Relaxed structures from a DFT study of an adlayer of NH3 on Ir(211)

They can include metastable forms and reference structures, such as a clean host or a free molecule. Learned potentials proposed many of the starting structures, and made any amorphous part.

A slab (H3Ir72N), relaxed in rev-vdW-DF2 with the first 36 atoms held:
76
Lattice="10.5678 0 0 -2.1136 10.3543 0 0 0 25" pbc="T T F"
Ir 9.511 0.863 6
Ir 7.397 2.589 6
Ir 5.284 4.314 6
Ir 3.17 6.04 6
Ir 1.057 7.766 6
Ir -1.057 9.492 6
Ir 3.523 0 6.788
Ir 1.409 1.726 6.788
Ir -0.705 3.451 6.788
Ir 7.75 5.177 6.788
Ir 5.636 6.903 6.788
Ir 3.523 8.629 6.788
Ir 5.988 0.863 7.575
Ir 3.875 2.589 7.575
Ir 1.761 4.314 7.575
Ir -0.352 6.04 7.575
Ir 8.102 7.766 7.575
Ir 5.988 9.492 7.575
Ir 0 0 8.363
Ir 8.454 1.726 8.363
Ir 6.341 3.451 8.363
Ir 4.227 5.177 8.363
Ir 2.114 6.903 8.363
Ir 0 8.629 8.363
Ir 2.466 0.863 9.151
Ir 0.352 2.589 9.151
Ir 8.806 4.314 9.151
Ir 6.693 6.04 9.151
Ir 4.579 7.766 9.151
Ir 2.466 9.492 9.151
Ir 7.045 0 9.938
Ir 4.932 1.726 9.938
Ir 2.818 3.451 9.938
Ir 0.705 5.177 9.938
Ir -1.409 6.903 9.938
Ir 7.045 8.629 9.938
Ir 9.498 0.844 10.718
Ir 7.384 2.565 10.718
Ir 5.264 4.296 10.718
Ir 3.155 6.023 10.718
Ir 1.043 7.747 10.721
Ir -1.072 9.474 10.721
Ir 1.389 1.701 11.457
Ir 9.844 3.425 11.456
Ir 7.725 5.147 11.457
Ir 5.614 6.879 11.456
Ir 3.503 8.604 11.457
Ir 1.387 10.327 11.455
Ir 5.983 0.875 12.267
Ir 3.888 2.585 12.267
Ir 1.769 4.32 12.253
Ir -0.35 6.049 12.253
Ir 8.111 7.769 12.253
Ir 5.993 9.5 12.253
Ir 0.004 -0.001 13.147
Ir 6.342 3.453 13.114
Ir 2.112 6.906 13.147
Ir 8.454 1.724 13.16
Ir 4.226 5.177 13.16
Ir -0.002 8.627 13.153
Ir 2.465 0.851 13.78
Ir 0.331 2.572 13.776
Ir 8.795 4.304 13.78
Ir 6.686 6.027 13.78
Ir 4.567 7.742 13.776
Ir 2.454 9.488 13.78
Ir 2.732 3.387 14.491
Ir 0.644 5.1 14.497
Ir 9.098 6.829 14.504
Ir 6.982 8.554 14.497
Ir 4.885 10.257 14.491
Ir 4.898 1.684 14.557
H 6.638 2.515 16.386
N 5.613 2.556 16.38
H 5.33 3.542 16.408
H 5.252 2.079 17.211

A slab (H3Ir72N), relaxed in rev-vdW-DF2 with the first 36 atoms held:
76
Lattice="10.5678 0 0 -2.1136 10.3543 0 0 0 25" pbc="T T F"
Ir 9.511 0.863 6
Ir 7.397 2.589 6
Ir 5.284 4.314 6
Ir 3.17 6.04 6
Ir 1.057 7.766 6
Ir -1.057 9.492 6
Ir 3.523 0 6.788
Ir 1.409 1.726 6.788
Ir -0.705 3.451 6.788
Ir 7.75 5.177 6.788
Ir 5.636 6.903 6.788
Ir 3.523 8.629 6.788
Ir 5.988 0.863 7.575
Ir 3.875 2.589 7.575
Ir 1.761 4.314 7.575
Ir -0.352 6.04 7.575
Ir 8.102 7.766 7.575
Ir 5.988 9.492 7.575
Ir 0 0 8.363
Ir 8.454 1.726 8.363
Ir 6.341 3.451 8.363
Ir 4.227 5.177 8.363
Ir 2.114 6.903 8.363
Ir 0 8.629 8.363
Ir 2.466 0.863 9.151
Ir 0.352 2.589 9.151
Ir 8.806 4.314 9.151
Ir 6.693 6.04 9.151
Ir 4.579 7.766 9.151
Ir 2.466 9.492 9.151
Ir 7.045 0 9.938
Ir 4.932 1.726 9.938
Ir 2.818 3.451 9.938
Ir 0.705 5.177 9.938
Ir -1.409 6.903 9.938
Ir 7.045 8.629 9.938
Ir 9.498 0.844 10.718
Ir 7.384 2.565 10.718
Ir 5.264 4.296 10.718
Ir 3.155 6.023 10.718
Ir 1.043 7.747 10.721
Ir -1.072 9.475 10.721
Ir 1.389 1.701 11.457
Ir 9.844 3.425 11.456
Ir 7.725 5.147 11.457
Ir 5.614 6.879 11.456
Ir 3.503 8.604 11.457
Ir 1.387 10.327 11.455
Ir 5.983 0.875 12.266
Ir 3.888 2.585 12.267
Ir 1.769 4.321 12.253
Ir -0.35 6.049 12.254
Ir 8.111 7.769 12.254
Ir 5.993 9.501 12.253
Ir 0.004 0 13.147
Ir 6.342 3.453 13.114
Ir 2.112 6.906 13.147
Ir 8.454 1.724 13.161
Ir 4.226 5.177 13.16
Ir -0.002 8.627 13.153
Ir 2.465 0.851 13.78
Ir 0.331 2.572 13.776
Ir 8.795 4.305 13.78
Ir 6.686 6.027 13.779
Ir 4.567 7.742 13.775
Ir 2.454 9.488 13.78
Ir 2.732 3.387 14.492
Ir 0.644 5.1 14.497
Ir 9.098 6.829 14.504
Ir 6.982 8.554 14.497
Ir 4.886 10.257 14.492
Ir 4.898 1.685 14.557
H 6.643 2.537 16.37
N 5.617 2.554 16.38
H 5.312 3.533 16.425
H 5.28 2.058 17.21

A slab (H3Ir72N), relaxed in rev-vdW-DF2 with the first 36 atoms held:
76
Lattice="10.5678 0 0 -2.1136 10.3543 0 0 0 25" pbc="T T F"
Ir 9.511 0.863 6
Ir 7.397 2.589 6
Ir 5.284 4.314 6
Ir 3.17 6.04 6
Ir 1.057 7.766 6
Ir -1.057 9.492 6
Ir 3.523 0 6.788
Ir 1.409 1.726 6.788
Ir -0.705 3.451 6.788
Ir 7.75 5.177 6.788
Ir 5.636 6.903 6.788
Ir 3.523 8.629 6.788
Ir 5.988 0.863 7.575
Ir 3.875 2.589 7.575
Ir 1.761 4.314 7.575
Ir -0.352 6.04 7.575
Ir 8.102 7.766 7.575
Ir 5.988 9.492 7.575
Ir 0 0 8.363
Ir 8.454 1.726 8.363
Ir 6.341 3.451 8.363
Ir 4.227 5.177 8.363
Ir 2.114 6.903 8.363
Ir 0 8.629 8.363
Ir 2.466 0.863 9.151
Ir 0.352 2.589 9.151
Ir 8.806 4.314 9.151
Ir 6.693 6.04 9.151
Ir 4.579 7.766 9.151
Ir 2.466 9.492 9.151
Ir 7.045 0 9.938
Ir 4.932 1.726 9.938
Ir 2.818 3.451 9.938
Ir 0.705 5.177 9.938
Ir -1.409 6.903 9.938
Ir 7.045 8.629 9.938
Ir 9.498 0.844 10.718
Ir 7.384 2.565 10.718
Ir 5.264 4.296 10.718
Ir 3.155 6.023 10.718
Ir 1.043 7.747 10.721
Ir -1.072 9.475 10.721
Ir 1.389 1.701 11.457
Ir 9.844 3.425 11.456
Ir 7.725 5.147 11.457
Ir 5.614 6.879 11.456
Ir 3.503 8.604 11.457
Ir 1.387 10.327 11.455
Ir 5.983 0.875 12.267
Ir 3.888 2.585 12.267
Ir 1.769 4.32 12.253
Ir -0.35 6.049 12.254
Ir 8.111 7.769 12.253
Ir 5.993 9.501 12.253
Ir 0.004 -0.001 13.147
Ir 6.342 3.453 13.115
Ir 2.112 6.906 13.147
Ir 8.454 1.724 13.161
Ir 4.226 5.177 13.16
Ir -0.002 8.627 13.153
Ir 2.465 0.851 13.78
Ir 0.331 2.572 13.776
Ir 8.795 4.305 13.78
Ir 6.686 6.027 13.78
Ir 4.567 7.742 13.775
Ir 2.454 9.488 13.78
Ir 2.732 3.387 14.492
Ir 0.644 5.1 14.497
Ir 9.098 6.829 14.504
Ir 6.982 8.554 14.497
Ir 4.886 10.257 14.491
Ir 4.898 1.685 14.556
N 5.61 2.549 16.385
H 6.636 2.505 16.392
H 5.329 3.535 16.418
H 5.247 2.067 17.212

A slab (H3Ir72N), relaxed in rev-vdW-DF2 with the first 36 atoms held:
76
Lattice="10.5678 0 0 -2.1136 10.3543 0 0 0 25" pbc="T T F"
Ir 9.511 0.863 6
Ir 7.397 2.589 6
Ir 5.284 4.314 6
Ir 3.17 6.04 6
Ir 1.057 7.766 6
Ir -1.057 9.492 6
Ir 3.523 0 6.788
Ir 1.409 1.726 6.788
Ir -0.705 3.451 6.788
Ir 7.75 5.177 6.788
Ir 5.636 6.903 6.788
Ir 3.523 8.629 6.788
Ir 5.988 0.863 7.575
Ir 3.875 2.589 7.575
Ir 1.761 4.314 7.575
Ir -0.352 6.04 7.575
Ir 8.102 7.766 7.575
Ir 5.988 9.492 7.575
Ir 0 0 8.363
Ir 8.454 1.726 8.363
Ir 6.341 3.451 8.363
Ir 4.227 5.177 8.363
Ir 2.114 6.903 8.363
Ir 0 8.629 8.363
Ir 2.466 0.863 9.151
Ir 0.352 2.589 9.151
Ir 8.806 4.314 9.151
Ir 6.693 6.04 9.151
Ir 4.579 7.766 9.151
Ir 2.466 9.492 9.151
Ir 7.045 0 9.938
Ir 4.932 1.726 9.938
Ir 2.818 3.451 9.938
Ir 0.705 5.177 9.938
Ir -1.409 6.903 9.938
Ir 7.045 8.629 9.938
Ir 9.498 0.839 10.718
Ir 7.377 2.571 10.718
Ir 5.268 4.297 10.718
Ir 3.157 6.022 10.721
Ir 1.041 7.749 10.721
Ir -1.07 9.473 10.718
Ir 1.39 1.699 11.456
Ir 9.839 3.421 11.457
Ir 7.728 5.153 11.456
Ir 5.616 6.879 11.457
Ir 3.5 8.601 11.455
Ir 1.389 10.33 11.457
Ir 6.002 0.86 12.267
Ir 3.883 2.594 12.253
Ir 1.763 4.323 12.253
Ir -0.344 6.044 12.253
Ir 8.106 7.775 12.253
Ir 5.983 9.504 12.267
Ir 8.455 1.727 13.115
Ir 4.226 5.18 13.147
Ir 0.003 8.628 13.147
Ir 6.339 3.451 13.16
Ir 2.112 6.901 13.153
Ir -2.113 10.353 13.16
Ir 2.445 0.846 13.775
Ir 0.341 2.579 13.78
Ir 8.799 4.301 13.78
Ir 6.681 6.016 13.775
Ir 4.567 7.762 13.78
Ir 2.464 9.479 13.78
Ir 4.845 1.661 14.492
Ir 2.758 3.374 14.497
Ir 0.644 5.103 14.504
Ir 9.095 6.828 14.497
Ir 6.999 8.531 14.492
Ir 4.898 10.313 14.556
H 8.735 0.727 16.431
N 7.715 0.825 16.387
H 7.488 1.826 16.385
H 7.297 0.387 17.212

A slab (H3Ir72N), relaxed in rev-vdW-DF2 with the first 36 atoms held:
76
Lattice="10.5678 0 0 -2.1136 10.3543 0 0 0 25" pbc="T T F"
Ir 9.511 0.863 6
Ir 7.397 2.589 6
Ir 5.284 4.314 6
Ir 3.17 6.04 6
Ir 1.057 7.766 6
Ir -1.057 9.492 6
Ir 3.523 0 6.788
Ir 1.409 1.726 6.788
Ir -0.705 3.451 6.788
Ir 7.75 5.177 6.788
Ir 5.636 6.903 6.788
Ir 3.523 8.629 6.788
Ir 5.988 0.863 7.575
Ir 3.875 2.589 7.575
Ir 1.761 4.314 7.575
Ir -0.352 6.04 7.575
Ir 8.102 7.766 7.575
Ir 5.988 9.492 7.575
Ir 0 0 8.363
Ir 8.454 1.726 8.363
Ir 6.341 3.451 8.363
Ir 4.227 5.177 8.363
Ir 2.114 6.903 8.363
Ir 0 8.629 8.363
Ir 2.466 0.863 9.151
Ir 0.352 2.589 9.151
Ir 8.806 4.314 9.151
Ir 6.693 6.04 9.151
Ir 4.579 7.766 9.151
Ir 2.466 9.492 9.151
Ir 7.045 0 9.938
Ir 4.932 1.726 9.938
Ir 2.818 3.451 9.938
Ir 0.705 5.177 9.938
Ir -1.409 6.903 9.938
Ir 7.045 8.629 9.938
Ir 9.498 0.847 10.719
Ir 7.384 2.573 10.713
Ir 5.268 4.297 10.717
Ir 3.158 6.025 10.72
Ir 1.043 7.747 10.717
Ir -1.07 9.475 10.713
Ir 1.378 1.703 11.479
Ir 9.847 3.417 11.479
Ir 7.728 5.152 11.452
Ir 5.615 6.874 11.455
Ir 3.498 8.602 11.455
Ir 1.389 10.328 11.452
Ir 3.876 2.592 12.249
Ir -0.349 6.042 12.249
Ir 5.994 0.868 12.253
Ir 1.753 4.304 12.264
Ir 8.106 7.773 12.253
Ir 5.99 9.494 12.253
Ir 8.432 1.72 13.114
Ir 6.339 3.454 13.149
Ir 4.222 5.174 13.146
Ir 2.112 6.898 13.146
Ir 0.003 8.627 13.149
Ir 8.454 10.331 13.114
Ir 2.473 0.845 13.777
Ir 8.787 4.318 13.777
Ir 6.683 6.027 13.778
Ir 4.566 7.75 13.776
Ir 2.455 9.478 13.778
Ir 0.335 2.567 13.87
Ir 4.881 1.654 14.501
Ir 2.797 3.388 14.501
Ir 0.646 5.143 14.501
Ir 9.099 6.839 14.501
Ir 6.982 8.558 14.5
Ir 4.875 10.278 14.499
H 9.767 1.159 15.83
N -0.158 1.964 15.886
H 0.687 1.684 16.395
H 9.946 2.729 16.387

A slab (H12Ir72N4), relaxed in rev-vdW-DF2 with the first 36 atoms held:
88
Lattice="10.5678 0 0 -2.1136 10.3543 0 0 0 25" pbc="T T F"
Ir 9.511 0.863 6
Ir 7.397 2.589 6
Ir 5.284 4.314 6
Ir 3.17 6.04 6
Ir 1.057 7.766 6
Ir -1.057 9.492 6
Ir 3.523 0 6.788
Ir 1.409 1.726 6.788
Ir -0.705 3.451 6.788
Ir 7.75 5.177 6.788
Ir 5.636 6.903 6.788
Ir 3.523 8.629 6.788
Ir 5.988 0.863 7.575
Ir 3.875 2.589 7.575
Ir 1.761 4.314 7.575
Ir -0.352 6.04 7.575
Ir 8.102 7.766 7.575
Ir 5.988 9.492 7.575
Ir 0 0 8.363
Ir 8.454 1.726 8.363
Ir 6.341 3.451 8.363
Ir 4.227 5.177 8.363
Ir 2.114 6.903 8.363
Ir 0 8.629 8.363
Ir 2.466 0.863 9.151
Ir 0.352 2.589 9.151
Ir 8.806 4.314 9.151
Ir 6.693 6.04 9.151
Ir 4.579 7.766 9.151
Ir 2.466 9.492 9.151
Ir 7.045 0 9.938
Ir 4.932 1.726 9.938
Ir 2.818 3.451 9.938
Ir 0.705 5.177 9.938
Ir -1.409 6.903 9.938
Ir 7.045 8.629 9.938
Ir 9.498 0.843 10.712
Ir 7.381 2.572 10.713
Ir 5.271 4.294 10.711
Ir 3.149 6.02 10.713
Ir 1.041 7.741 10.713
Ir -1.074 9.475 10.711
Ir 1.392 1.705 11.455
Ir 9.846 3.43 11.474
Ir 7.733 5.157 11.455
Ir 5.617 6.878 11.465
Ir 3.504 8.605 11.458
Ir 1.388 10.331 11.465
Ir 5.999 0.87 12.26
Ir 3.877 2.603 12.258
Ir 1.761 4.323 12.294
Ir -0.344 6.041 12.294
Ir 8.116 7.771 12.258
Ir 5.993 9.503 12.26
Ir 8.462 1.734 13.081
Ir 4.23 5.188 13.069
Ir 0.01 8.633 13.069
Ir 0.002 0.004 13.187
Ir 6.344 3.454 13.187
Ir 2.121 6.912 13.167
Ir 2.453 0.856 13.787
Ir 0.362 2.561 13.789
Ir 8.777 4.318 13.789
Ir 6.689 6.026 13.787
Ir 4.568 7.768 13.785
Ir 2.47 9.48 13.785
Ir 4.866 1.641 14.49
Ir 0.655 5.117 14.537
Ir 6.975 8.547 14.491
Ir 2.815 3.392 14.564
Ir 9.101 6.888 14.564
Ir 4.892 10.306 14.557
H 4.817 4.453 15.922
H -0.828 9.062 15.92
H 8.903 0.929 16.127
H 7.648 2.03 16.064
H 3.517 5.46 16.121
H 0.418 7.99 16.123
N 7.883 1.037 16.198
N 3.813 4.476 16.155
N -0.606 8.084 16.155
N 0.318 4.704 16.653
H 0.601 3.727 16.795
H -0.696 4.785 16.794
H 7.548 0.709 17.107
H 3.675 4.082 17.09
H -0.966 7.871 17.089
H 0.806 5.302 17.326

A slab (H12Ir72N4), relaxed in rev-vdW-DF2 with the first 36 atoms held:
88
Lattice="10.5678 0 0 -2.1136 10.3543 0 0 0 25" pbc="T T F"
Ir 9.511 0.863 6
Ir 7.397 2.589 6
Ir 5.284 4.314 6
Ir 3.17 6.04 6
Ir 1.057 7.766 6
Ir -1.057 9.492 6
Ir 3.523 0 6.788
Ir 1.409 1.726 6.788
Ir -0.705 3.451 6.788
Ir 7.75 5.177 6.788
Ir 5.636 6.903 6.788
Ir 3.523 8.629 6.788
Ir 5.988 0.863 7.575
Ir 3.875 2.589 7.575
Ir 1.761 4.314 7.575
Ir -0.352 6.04 7.575
Ir 8.102 7.766 7.575
Ir 5.988 9.492 7.575
Ir 0 0 8.363
Ir 8.454 1.726 8.363
Ir 6.341 3.451 8.363
Ir 4.227 5.177 8.363
Ir 2.114 6.903 8.363
Ir 0 8.629 8.363
Ir 2.466 0.863 9.151
Ir 0.352 2.589 9.151
Ir 8.806 4.314 9.151
Ir 6.693 6.04 9.151
Ir 4.579 7.766 9.151
Ir 2.466 9.492 9.151
Ir 7.045 0 9.938
Ir 4.932 1.726 9.938
Ir 2.818 3.451 9.938
Ir 0.705 5.177 9.938
Ir -1.409 6.903 9.938
Ir 7.045 8.629 9.938
Ir 9.498 0.843 10.713
Ir 7.381 2.572 10.713
Ir 5.271 4.294 10.711
Ir 3.149 6.02 10.713
Ir 1.041 7.741 10.714
Ir -1.074 9.475 10.711
Ir 1.392 1.705 11.455
Ir 9.846 3.43 11.474
Ir 7.733 5.157 11.455
Ir 5.617 6.878 11.465
Ir 3.504 8.605 11.458
Ir 1.389 10.331 11.465
Ir 5.999 0.87 12.261
Ir 3.877 2.603 12.258
Ir 1.761 4.323 12.294
Ir -0.344 6.041 12.294
Ir 8.116 7.771 12.258
Ir 5.993 9.503 12.26
Ir 8.461 1.735 13.081
Ir 4.23 5.188 13.069
Ir 0.01 8.633 13.069
Ir 0.002 0.004 13.187
Ir 6.344 3.454 13.187
Ir 2.121 6.912 13.167
Ir 2.453 0.856 13.787
Ir 0.362 2.561 13.789
Ir 8.777 4.319 13.789
Ir 6.689 6.026 13.787
Ir 4.568 7.768 13.785
Ir 2.47 9.48 13.785
Ir 4.866 1.641 14.491
Ir 0.655 5.117 14.537
Ir 6.976 8.547 14.491
Ir 2.815 3.392 14.564
Ir 9.101 6.888 14.564
Ir 4.892 10.306 14.557
H 4.819 4.454 15.918
H -0.826 9.063 15.918
H 8.912 1.002 16.062
H 7.579 2.006 16.128
H 3.519 5.46 16.122
H 0.417 7.987 16.127
N 7.893 1.029 16.198
N 3.815 4.476 16.154
N -0.606 8.084 16.155
N 0.32 4.703 16.653
H 0.606 3.727 16.795
H -0.694 4.781 16.795
H 7.641 0.635 17.107
H 3.68 4.081 17.089
H -0.97 7.874 17.088
H 0.806 5.302 17.326

A slab (H12Ir72N4), relaxed in rev-vdW-DF2 with the first 36 atoms held:
88
Lattice="10.5678 0 0 -2.1136 10.3543 0 0 0 25" pbc="T T F"
Ir 9.511 0.863 6
Ir 7.397 2.589 6
Ir 5.284 4.314 6
Ir 3.17 6.04 6
Ir 1.057 7.766 6
Ir -1.057 9.492 6
Ir 3.523 0 6.788
Ir 1.409 1.726 6.788
Ir -0.705 3.451 6.788
Ir 7.75 5.177 6.788
Ir 5.636 6.903 6.788
Ir 3.523 8.629 6.788
Ir 5.988 0.863 7.575
Ir 3.875 2.589 7.575
Ir 1.761 4.314 7.575
Ir -0.352 6.04 7.575
Ir 8.102 7.766 7.575
Ir 5.988 9.492 7.575
Ir 0 0 8.363
Ir 8.454 1.726 8.363
Ir 6.341 3.451 8.363
Ir 4.227 5.177 8.363
Ir 2.114 6.903 8.363
Ir 0 8.629 8.363
Ir 2.466 0.863 9.151
Ir 0.352 2.589 9.151
Ir 8.806 4.314 9.151
Ir 6.693 6.04 9.151
Ir 4.579 7.766 9.151
Ir 2.466 9.492 9.151
Ir 7.045 0 9.938
Ir 4.932 1.726 9.938
Ir 2.818 3.451 9.938
Ir 0.705 5.177 9.938
Ir -1.409 6.903 9.938
Ir 7.045 8.629 9.938
Ir 9.496 0.845 10.717
Ir 7.384 2.562 10.716
Ir 5.264 4.3 10.713
Ir 3.155 6.022 10.717
Ir 1.044 7.739 10.716
Ir -1.077 9.478 10.713
Ir 1.393 1.709 11.456
Ir 9.849 3.431 11.469
Ir 7.728 5.151 11.456
Ir 5.62 6.886 11.456
Ir 3.509 8.608 11.469
Ir 1.388 10.328 11.456
Ir 5.994 0.866 12.294
Ir 3.89 2.593 12.254
Ir 1.757 4.331 12.275
Ir -0.347 6.043 12.294
Ir 8.117 7.771 12.254
Ir 5.984 9.508 12.275
Ir 6.349 3.454 13.081
Ir 0.009 8.631 13.081
Ir -0.001 0.004 13.162
Ir 8.463 1.737 13.151
Ir 4.226 5.181 13.162
Ir 2.123 6.914 13.151
Ir 2.467 0.846 13.784
Ir 0.345 2.552 13.777
Ir 8.783 4.325 13.788
Ir 6.695 6.023 13.784
Ir 4.572 7.729 13.777
Ir 2.442 9.502 13.788
Ir 2.757 3.364 14.489
Ir 0.671 5.104 14.535
Ir 6.985 8.541 14.489
Ir 4.898 10.281 14.535
Ir 4.88 1.712 14.565
Ir 9.107 6.889 14.565
H 5.473 3.872 15.966
H -0.869 9.049 15.967
H 6.759 2.835 16.104
H 0.418 8.012 16.104
N 5.735 2.896 16.17
N -0.607 8.073 16.171
N 0.485 4.746 16.666
N 4.712 9.923 16.666
H 0.657 3.743 16.795
H 4.885 8.92 16.795
H -0.475 4.966 16.954
H 3.752 10.143 16.954
H 5.411 2.649 17.109
H -0.93 7.826 17.11
H 7.499 0.093 17.232
H 1.159 5.27 17.232

A slab (H12Ir72N4), relaxed in rev-vdW-DF2 with the first 36 atoms held:
88
Lattice="10.5678 0 0 -2.1136 10.3543 0 0 0 25" pbc="T T F"
Ir 9.511 0.863 6
Ir 7.397 2.589 6
Ir 5.284 4.314 6
Ir 3.17 6.04 6
Ir 1.057 7.766 6
Ir -1.057 9.492 6
Ir 3.523 0 6.788
Ir 1.409 1.726 6.788
Ir -0.705 3.451 6.788
Ir 7.75 5.177 6.788
Ir 5.636 6.903 6.788
Ir 3.523 8.629 6.788
Ir 5.988 0.863 7.575
Ir 3.875 2.589 7.575
Ir 1.761 4.314 7.575
Ir -0.352 6.04 7.575
Ir 8.102 7.766 7.575
Ir 5.988 9.492 7.575
Ir 0 0 8.363
Ir 8.454 1.726 8.363
Ir 6.341 3.451 8.363
Ir 4.227 5.177 8.363
Ir 2.114 6.903 8.363
Ir 0 8.629 8.363
Ir 2.466 0.863 9.151
Ir 0.352 2.589 9.151
Ir 8.806 4.314 9.151
Ir 6.693 6.04 9.151
Ir 4.579 7.766 9.151
Ir 2.466 9.492 9.151
Ir 7.045 0 9.938
Ir 4.932 1.726 9.938
Ir 2.818 3.451 9.938
Ir 0.705 5.177 9.938
Ir -1.409 6.903 9.938
Ir 7.045 8.629 9.938
Ir 9.498 0.843 10.717
Ir 7.383 2.563 10.714
Ir 5.261 4.295 10.714
Ir 3.154 6.023 10.717
Ir 1.048 7.743 10.715
Ir -1.077 9.478 10.715
Ir 1.393 1.708 11.467
Ir 9.849 3.431 11.458
Ir 7.727 5.15 11.457
Ir 5.619 6.885 11.458
Ir 3.509 8.609 11.467
Ir 1.39 10.331 11.455
Ir 5.992 0.868 12.293
Ir 3.879 2.593 12.293
Ir 1.777 4.314 12.274
Ir -0.349 6.053 12.256
Ir 8.114 7.772 12.256
Ir 5.985 9.507 12.274
Ir 8.463 1.736 13.144
Ir 6.346 3.458 13.075
Ir 4.235 5.187 13.144
Ir 0.005 8.634 13.089
Ir 0 0.005 13.168
Ir 2.119 6.904 13.168
Ir 2.471 0.839 13.787
Ir 0.32 2.574 13.777
Ir 8.791 4.322 13.784
Ir 6.703 6.026 13.785
Ir 4.571 7.731 13.777
Ir 2.441 9.492 13.787
Ir 2.751 3.407 14.532
Ir 0.629 5.104 14.491
Ir 6.988 8.54 14.491
Ir 4.901 10.28 14.533
Ir 4.906 1.695 14.569
Ir 9.129 6.867 14.557
H 6.882 2.81 15.968
H 5.607 3.855 15.965
N 5.867 2.873 16.139
H 0.452 7.832 16.145
H -0.801 8.932 16.089
N -0.568 7.938 16.213
N 2.42 3.165 16.663
N 4.73 9.908 16.663
H 1.401 3.126 16.783
H 4.885 8.899 16.782
H 2.83 2.272 16.96
H 3.777 10.141 16.963
H 5.663 2.626 17.112
H -0.902 7.604 17.12
H 7.534 0.058 17.226
H 2.786 3.937 17.227

A slab (H18Ir72N6), relaxed in rev-vdW-DF2 with the first 36 atoms held:
96
Lattice="10.5678 0 0 -2.1136 10.3543 0 0 0 25" pbc="T T F"
Ir 9.511 0.863 6
Ir 7.397 2.589 6
Ir 5.284 4.314 6
Ir 3.17 6.04 6
Ir 1.057 7.766 6
Ir -1.057 9.492 6
Ir 3.523 0 6.788
Ir 1.409 1.726 6.788
Ir -0.705 3.451 6.788
Ir 7.75 5.177 6.788
Ir 5.636 6.903 6.788
Ir 3.523 8.629 6.788
Ir 5.988 0.863 7.575
Ir 3.875 2.589 7.575
Ir 1.761 4.314 7.575
Ir -0.352 6.04 7.575
Ir 8.102 7.766 7.575
Ir 5.988 9.492 7.575
Ir 0 0 8.363
Ir 8.454 1.726 8.363
Ir 6.341 3.451 8.363
Ir 4.227 5.177 8.363
Ir 2.114 6.903 8.363
Ir 0 8.629 8.363
Ir 2.466 0.863 9.151
Ir 0.352 2.589 9.151
Ir 8.806 4.314 9.151
Ir 6.693 6.04 9.151
Ir 4.579 7.766 9.151
Ir 2.466 9.492 9.151
Ir 7.045 0 9.938
Ir 4.932 1.726 9.938
Ir 2.818 3.451 9.938
Ir 0.705 5.177 9.938
Ir -1.409 6.903 9.938
Ir 7.045 8.629 9.938
Ir 9.493 0.844 10.711
Ir 7.383 2.567 10.711
Ir 5.266 4.296 10.711
Ir 3.156 6.019 10.711
Ir 1.039 7.747 10.711
Ir -1.071 9.47 10.711
Ir 1.393 1.706 11.473
Ir 9.849 3.434 11.452
Ir 7.734 5.157 11.473
Ir 5.622 6.885 11.452
Ir 3.507 8.609 11.473
Ir 1.395 10.337 11.452
Ir 5.997 0.868 12.286
Ir 3.878 2.597 12.286
Ir 1.769 4.319 12.286
Ir -0.349 6.049 12.286
Ir 8.11 7.771 12.286
Ir 5.992 9.5 12.286
Ir 0.009 0.01 13.064
Ir 6.349 3.462 13.064
Ir 2.122 6.913 13.064
Ir 8.464 1.737 13.17
Ir 4.237 5.189 13.17
Ir 0.009 8.64 13.169
Ir 2.47 0.837 13.788
Ir 0.326 2.587 13.788
Ir 8.81 4.289 13.788
Ir 6.667 6.038 13.788
Ir 4.583 7.74 13.788
Ir 2.44 9.49 13.788
Ir 2.769 3.391 14.528
Ir 9.11 6.843 14.528
Ir 4.882 10.294 14.528
Ir 4.902 1.69 14.562
Ir 0.675 5.141 14.562
Ir 7.016 8.592 14.562
H 9.832 0.411 15.931
H 6.89 2.807 15.937
H 5.613 3.86 15.931
H 2.662 6.261 15.936
H 1.383 7.313 15.931
H -1.567 9.717 15.937
N 5.877 2.88 16.117
N 1.648 6.333 16.116
N 7.986 9.786 16.116
N 2.412 2.955 16.643
N 8.755 6.405 16.643
N 4.525 9.855 16.643
H 2.696 1.975 16.767
H 1.393 3.035 16.764
H 9.06 5.431 16.771
H 7.735 6.463 16.76
H 4.822 8.878 16.767
H 3.505 9.921 16.76
H 5.668 2.633 17.089
H 1.441 6.086 17.089
H 7.779 9.539 17.089
H 7.106 0.096 17.333
H 2.889 3.544 17.333
H -1.351 7.007 17.332
